Relaxed surfaces of CrFeB4 (Pmmn)

Miller indices refer to the conventional cell with roughly a = 2.7 Å, b = 7.0 Å, c = 4.8 Å. A slab's termination, or an adsorbate's site, needn't be the most stable one. Unless it was free, the lattice is the bulk crystal's, which may come from another functional.

A (001) slab (32 B, 8 Cr and 8 Fe atoms, net moment 1.7 μB), relaxed in r2SCAN with the first 24 atoms held:
48
Lattice="2.7818 0 0 0 6.9505 0 0 0 32.0252" pbc="T T F"
Fe 2.086 1.738 11.998
B 2.086 3.836 11.97
B 2.086 6.59 11.97
B 0.695 0.361 12.782
B 0.695 3.114 12.782
Fe 0.695 5.213 12.754
Cr 0.695 1.738 14.355
B 0.695 3.82 14.391
B 0.695 6.605 14.391
B 2.086 0.345 15.19
B 2.086 3.13 15.19
Cr 2.086 5.213 15.226
Fe 2.086 1.738 16.827
B 2.086 3.836 16.799
B 2.086 6.59 16.799
B 0.695 0.361 17.611
B 0.695 3.114 17.611
Fe 0.695 5.213 17.583
Cr 0.695 1.738 19.185
B 0.695 3.82 19.221
B 0.695 6.605 19.221
B 2.086 0.345 20.019
B 2.086 3.13 20.019
Cr 2.086 5.213 20.056
Fe 2.086 1.738 7.321
B 2.086 3.908 7.355
B 2.086 6.518 7.355
B 0.695 0.348 7.85
B 0.695 3.128 7.85
Fe 0.695 5.213 8.011
Cr 0.695 1.738 9.544
B 0.695 3.794 9.555
B 0.695 6.632 9.555
B 2.086 0.35 10.363
B 2.086 3.125 10.363
Cr 2.086 5.213 10.385
B 2.086 3.847 21.626
B 2.086 6.579 21.626
Fe 2.086 1.738 21.664
B 0.695 0.331 22.45
B 0.695 3.144 22.45
Fe 0.695 5.213 22.399
Cr 0.695 1.738 23.942
B 0.695 3.797 24.172
B 0.695 6.629 24.172
B 2.086 0.414 24.616
B 2.086 3.061 24.616
Cr 2.086 5.213 24.783

A (101) slab (80 B, 20 Cr and 20 Fe atoms), relaxed in r2SCAN:
120
Lattice="6.9505 0 0 0 11.1469 0 0 0 24.75" pbc="T T F"
B 0.4 2.074 7.329
B 3.075 2.074 7.329
Cr 5.213 4.893 7.266
B 0.4 7.647 7.329
B 3.075 7.647 7.329
Cr 5.213 10.466 7.266
Fe 5.213 2.093 7.377
B 0.459 4.898 7.412
B 3.016 4.898 7.412
Fe 5.213 7.666 7.377
B 0.459 10.472 7.412
B 3.016 10.472 7.412
B 3.785 3.48 7.813
B 6.64 3.48 7.813
B 3.785 9.054 7.813
B 6.64 9.054 7.813
B 3.802 0.709 7.851
B 6.624 0.709 7.851
B 3.802 6.282 7.851
B 6.624 6.282 7.851
Cr 1.738 3.453 8.036
Cr 1.738 9.026 8.036
Fe 1.738 0.717 8.075
Fe 1.738 6.291 8.075
Fe 5.213 0.648 9.607
B 0.331 0.691 9.572
B 3.144 0.691 9.572
B 0.315 3.475 9.556
B 3.16 3.475 9.556
Cr 5.213 3.511 9.582
Fe 5.213 6.221 9.607
B 0.331 6.265 9.572
B 3.144 6.265 9.572
B 0.315 9.049 9.556
B 3.16 9.049 9.556
Cr 5.213 9.085 9.582
Cr 1.738 2.067 10.33
Cr 1.738 7.641 10.33
B 3.827 2.087 10.366
B 6.599 2.087 10.366
Fe 1.738 4.887 10.387
B 3.842 4.866 10.377
B 6.584 4.866 10.377
B 3.827 7.66 10.366
B 6.599 7.66 10.366
B 3.842 10.44 10.377
B 6.584 10.44 10.377
Fe 1.738 10.461 10.387
B 0.348 2.098 11.965
B 3.127 2.098 11.965
Cr 5.213 2.128 11.985
B 0.36 4.899 11.981
B 3.115 4.899 11.981
Fe 5.213 4.872 11.969
B 0.348 7.672 11.965
B 3.127 7.672 11.965
Cr 5.213 7.702 11.985
Fe 5.213 10.445 11.969
B 0.36 10.472 11.981
B 3.115 10.472 11.981
Cr 1.738 0.688 12.765
B 3.824 0.718 12.785
B 6.602 0.718 12.785
Fe 1.738 3.518 12.781
B 3.836 3.491 12.769
B 6.59 3.491 12.769
Cr 1.738 6.262 12.765
B 3.824 6.292 12.785
B 6.602 6.292 12.785
Fe 1.738 9.092 12.781
B 3.836 9.065 12.769
B 6.59 9.065 12.769
B 0.352 0.73 14.384
B 3.123 0.73 14.384
Cr 5.213 0.749 14.42
B 0.367 3.524 14.373
B 3.108 3.524 14.373
Fe 5.213 3.503 14.363
B 0.352 6.303 14.384
B 3.123 6.303 14.384
Cr 5.213 6.323 14.42
B 0.367 9.097 14.373
B 3.108 9.097 14.373
Fe 5.213 9.076 14.363
Fe 1.738 2.169 15.143
Fe 1.738 7.742 15.143
B 3.807 2.125 15.178
B 6.619 2.125 15.178
Cr 1.738 4.879 15.168
B 3.79 4.915 15.194
B 6.635 4.915 15.194
B 3.807 7.699 15.178
B 6.619 7.699 15.178
Cr 1.738 10.452 15.168
B 3.79 10.488 15.194
B 6.635 10.488 15.194
Fe 5.213 2.099 16.675
Cr 5.213 4.937 16.714
Fe 5.213 7.673 16.675
Cr 5.213 10.511 16.714
B 0.326 2.108 16.899
B 3.149 2.108 16.899
B 0.31 4.91 16.937
B 3.165 4.91 16.937
B 0.326 7.681 16.899
B 3.149 7.681 16.899
B 0.31 10.483 16.937
B 3.165 10.483 16.937
B 3.934 3.492 17.338
B 6.492 3.492 17.338
B 3.934 9.065 17.338
B 6.492 9.065 17.338
Fe 1.738 0.724 17.373
B 3.875 0.743 17.421
B 6.551 0.743 17.421
Fe 1.738 6.297 17.373
B 3.875 6.316 17.421
B 6.551 6.316 17.421
Cr 1.738 3.497 17.484
Cr 1.738 9.07 17.484

A (111) slab (80 B, 20 Cr and 20 Fe atoms), relaxed in r2SCAN with the first 44 atoms held:
120
Lattice="7.4865 0 0 2.0672 10.9536 0 0 0 25.6587" pbc="T T F"
B 2.255 1.715 10.782
B 2.786 4.445 10.784
B 3.288 7.192 10.782
B 3.82 9.922 10.784
B 5.998 2.419 11.159
B 6.53 5.161 11.167
B 7.032 7.896 11.159
B 7.563 10.638 11.167
B 4.84 1.227 11.695
B 5.343 3.962 11.686
B 5.874 6.704 11.695
B 6.376 9.439 11.686
B 1.097 1.931 12.071
B 1.599 4.679 12.069
B 2.131 7.408 12.071
B 2.633 10.155 12.069
Cr 6.774 0.83 12.36
Fe 7.291 3.619 12.387
Cr 7.808 6.307 12.36
Fe 8.325 9.096 12.387
Fe 3.548 4.286 12.744
Fe 4.581 9.763 12.744
Cr 3.031 1.598 12.771
Cr 4.064 7.075 12.771
B 1.221 0.498 13.06
B 1.753 3.227 13.062
B 2.255 5.974 13.06
B 2.786 8.704 13.062
B 4.965 1.201 13.436
B 5.496 3.943 13.445
B 5.998 6.678 13.436
B 6.53 9.42 13.445
B 3.807 0.01 13.972
B 4.309 2.745 13.964
B 4.84 5.486 13.972
B 5.343 8.221 13.964
B 7.55 0.713 14.349
B 8.052 3.461 14.347
B 8.584 6.19 14.349
B 9.086 8.938 14.347
Cr 6.774 5.089 14.638
Cr 7.808 10.566 14.638
Fe 6.257 2.402 14.665
Fe 7.291 7.878 14.665
B 2.997 4.415 7.584
B 4.03 9.891 7.584
B 2.435 1.647 7.684
B 3.468 7.123 7.685
Cr 1.276 3.354 7.828
Cr 2.309 8.831 7.828
Fe 0.801 0.475 7.971
B 7.417 5.008 7.994
Fe 1.834 5.951 7.971
B 8.451 10.485 7.993
Cr 5.072 4.062 8.248
Cr 6.106 9.538 8.247
B 2.778 0.181 8.343
B 3.256 2.941 8.325
B 3.812 5.658 8.344
B 4.29 8.417 8.325
Fe 4.467 1.282 8.384
Fe 5.501 6.759 8.384
B 6.507 0.997 8.821
B 7.541 6.474 8.821
B 7.001 3.65 8.946
B 8.035 9.127 8.946
B 5.873 2.457 9.404
B 6.907 7.934 9.404
B 7.401 10.713 9.45
B 6.367 5.236 9.45
B 1.63 0.415 9.795
B 2.132 3.146 9.774
B 2.663 5.892 9.795
B 3.166 8.623 9.774
Cr 7.806 2.056 10.093
Fe 8.319 4.839 10.143
Cr 8.839 7.533 10.093
Fe 9.352 10.316 10.143
Fe 3.538 0.015 10.512
Cr 4.06 2.811 10.484
Fe 4.572 5.491 10.512
Cr 5.093 8.287 10.484
Cr 1.998 0.383 15.063
Fe 2.516 3.067 15.054
Cr 3.031 5.86 15.063
Fe 3.55 8.544 15.054
B 0.685 2.009 15.315
B 1.235 4.746 15.343
B 1.719 7.486 15.315
B 2.269 10.222 15.343
B 4.963 5.465 15.682
B 5.997 10.942 15.682
B 4.457 2.668 15.765
B 5.49 8.145 15.765
B 3.835 4.215 16.261
B 4.868 9.692 16.261
B 3.318 1.488 16.459
B 4.351 6.965 16.459
Fe 5.355 1.108 16.72
B 6.992 2.284 16.689
B 7.611 4.987 16.729
Fe 6.389 6.585 16.72
B 8.025 7.761 16.689
B 8.644 10.464 16.729
Cr 5.793 3.93 16.875
Cr 6.827 9.407 16.875
Fe 1.433 1.865 17.163
Fe 2.467 7.341 17.163
Cr 2.119 4.72 17.325
Cr 3.152 10.197 17.325
B 7.9 3.496 17.408
B 8.934 8.973 17.408
B 7.248 0.845 17.46
B 8.281 6.322 17.46
B 4.215 0.269 17.927
B 5.248 5.746 17.927
B 2.534 0.621 18.041
B 4.111 4.54 18.014
B 3.568 6.098 18.041
B 5.145 10.017 18.014

A (100) slab (64 B, 16 Cr and 16 Fe atoms), relaxed in r2SCAN:
96
Lattice="6.9505 0 0 0 9.6593 0 0 0 25.407" pbc="T T F"
B 3.804 1.948 7.107
B 6.622 1.948 7.107
B 0.417 0.475 7.166
B 3.059 0.475 7.166
Cr 5.213 0.464 7.163
Fe 1.738 1.961 7.294
B 0.289 2.904 8.32
B 3.186 2.904 8.32
B 3.78 9.165 8.341
B 6.646 9.165 8.341
Fe 5.213 2.749 8.497
Cr 1.738 9.249 8.518
Cr 1.738 4.412 8.618
B 3.928 4.309 8.785
B 6.498 4.309 8.785
B 0.365 7.712 8.782
B 3.11 7.712 8.782
Fe 5.213 7.739 8.774
B 3.81 2.023 9.844
B 6.615 2.023 9.844
B 0.331 0.391 9.861
B 3.144 0.391 9.861
Cr 5.213 0.448 9.853
Fe 1.738 2.026 9.859
B 0.335 5.268 9.947
B 3.14 5.268 9.947
Cr 5.213 5.267 10.036
B 3.847 6.82 9.983
B 6.578 6.82 9.983
Fe 1.738 6.862 10.004
B 0.377 2.798 11.27
B 3.098 2.798 11.27
Fe 5.213 2.781 11.279
Cr 1.738 4.39 11.332
B 3.804 4.411 11.346
B 6.622 4.411 11.346
Cr 1.738 9.244 11.276
B 3.824 9.273 11.278
B 6.602 9.273 11.278
Fe 5.213 7.634 11.411
B 0.355 7.671 11.359
B 3.121 7.671 11.359
B 0.349 0.397 12.675
B 3.127 0.397 12.675
Cr 5.213 0.434 12.683
Fe 1.738 2.032 12.689
B 3.828 2.004 12.664
B 6.597 2.004 12.664
B 0.349 5.226 12.733
B 3.127 5.226 12.733
Cr 5.213 5.264 12.724
B 3.828 6.834 12.743
B 6.597 6.834 12.743
Fe 1.738 6.862 12.718
B 0.355 2.842 14.048
B 3.121 2.842 14.048
Fe 5.213 2.805 13.996
Cr 1.738 4.415 14.131
B 3.824 4.444 14.129
B 6.602 4.444 14.129
B 0.377 7.627 14.137
B 3.098 7.627 14.137
Fe 5.213 7.611 14.128
Cr 1.738 9.22 14.076
B 3.804 9.241 14.062
B 6.622 9.241 14.062
Cr 5.213 0.437 15.371
Fe 1.738 2.032 15.404
B 3.847 1.991 15.424
B 6.578 1.991 15.424
B 0.335 0.438 15.46
B 3.14 0.438 15.46
B 0.331 5.221 15.547
B 3.144 5.221 15.547
Fe 1.738 6.856 15.548
Cr 5.213 5.278 15.554
B 3.81 6.853 15.563
B 6.615 6.853 15.563
B 0.365 2.883 16.625
B 3.111 2.883 16.625
Fe 5.213 2.91 16.634
B 3.928 9.139 16.622
B 6.498 9.139 16.622
Cr 1.738 9.242 16.789
Cr 1.738 4.42 16.89
Fe 5.213 7.579 16.91
B 3.78 4.336 17.067
B 6.646 4.336 17.067
B 0.289 7.734 17.087
B 3.186 7.734 17.087
Fe 1.738 6.791 18.113
B 0.417 5.305 18.242
B 3.059 5.305 18.242
Cr 5.213 5.294 18.245
B 3.804 6.777 18.3
B 6.622 6.777 18.3
